Relaxed structures: P4/nmm SrTiN2(001) on I4/mmm Sr2TiO4(001)

1 cell of SrTiN2(001) on 1 of Sr2TiO4(001), with [010] along [010]; the film is strained by +0.1% and +0.1% in the plane and +0.1% along its normal. The learned potential PET-MAD placed the film on the substrate, for up to three pairs of terminations. DFT then relaxed up to 6 Å on each side of the interface, with the rest of the substrate held and the rest of the film rigid, and the same atoms of each slab alone.

The interface (12 N, 12 O, 12 Sr and 9 Ti atoms), relaxed in r2SCAN+rVV10:
45
Lattice="3.8813 0 0 0 3.8813 0 0 0 53.76" pbc="T T F"
O 3.874 3.88 7.105
Sr 1.946 1.946 7.271
Ti 0.002 0.004 9.044
O 1.937 0.001 9.058
O 3.878 1.942 9.056
Sr 1.942 1.944 10.903
O 3.876 0.001 11.058
O 1.941 1.941 13.371
Sr 0 0 13.529
O 1.941 0 15.36
O 0 1.941 15.36
Ti 1.941 1.941 15.36
Sr 0 0 17.191
O 1.941 1.941 17.35
O 0.005 0.002 19.658
Sr 1.94 1.941 19.821
O 1.945 0.001 21.645
O 0.004 1.942 21.645
Ti 0.001 3.88 21.641
Sr 1.944 1.941 23.482
O 0.005 0.002 23.623
Sr 0.006 0.002 26.047
N 1.947 1.944 26.131
Ti 1.947 1.945 27.954
N 1.947 0.005 28.62
N 0.006 1.945 28.62
Ti 0.007 0.005 29.285
N 0.007 0.005 31.106
Sr 1.948 1.946 31.212
Sr 0.007 0.005 33.704
N 1.948 1.946 33.81
Ti 1.948 1.946 35.64
N 1.948 0.005 36.306
N 0.007 1.946 36.306
Ti 0.007 0.005 36.973
N 0.007 0.005 38.802
Sr 1.948 1.946 38.909
Sr 0.007 0.005 41.4
N 1.948 1.946 41.507
Ti 1.949 1.948 43.334
N 1.947 0.008 43.991
N 0.006 1.949 43.989
Ti 0.012 0.009 44.65
N 0.015 0.007 46.465
Sr 1.958 1.951 46.62

The strained slab of P4/nmm SrTiN2(001) alone (12 N, 6 Sr and 6 Ti atoms), relaxed in r2SCAN+rVV10:
24
Lattice="3.8813 0 0 0 3.8813 0 0 0 34.56" pbc="T T F"
Sr 0.013 0.01 6.995
N 1.952 1.95 7.117
Ti 1.953 1.95 8.929
N 1.952 0.01 9.593
N 0.012 1.95 9.593
Ti 0.012 0.01 10.258
N 0.012 0.01 12.079
Sr 1.952 1.95 12.186
Sr 0.012 0.01 14.677
N 1.952 1.95 14.784
Ti 1.952 1.95 16.613
N 1.952 0.01 17.28
N 0.012 1.95 17.28
Ti 0.012 0.01 17.946
N 0.012 0.01 19.776
Sr 1.952 1.95 19.882
Sr 0.012 0.01 22.374
N 1.952 1.95 22.48
Ti 1.954 1.953 24.308
N 1.952 0.013 24.964
N 0.011 1.954 24.963
Ti 0.016 0.013 25.623
N 0.019 0.011 27.438
Sr 1.962 1.955 27.593
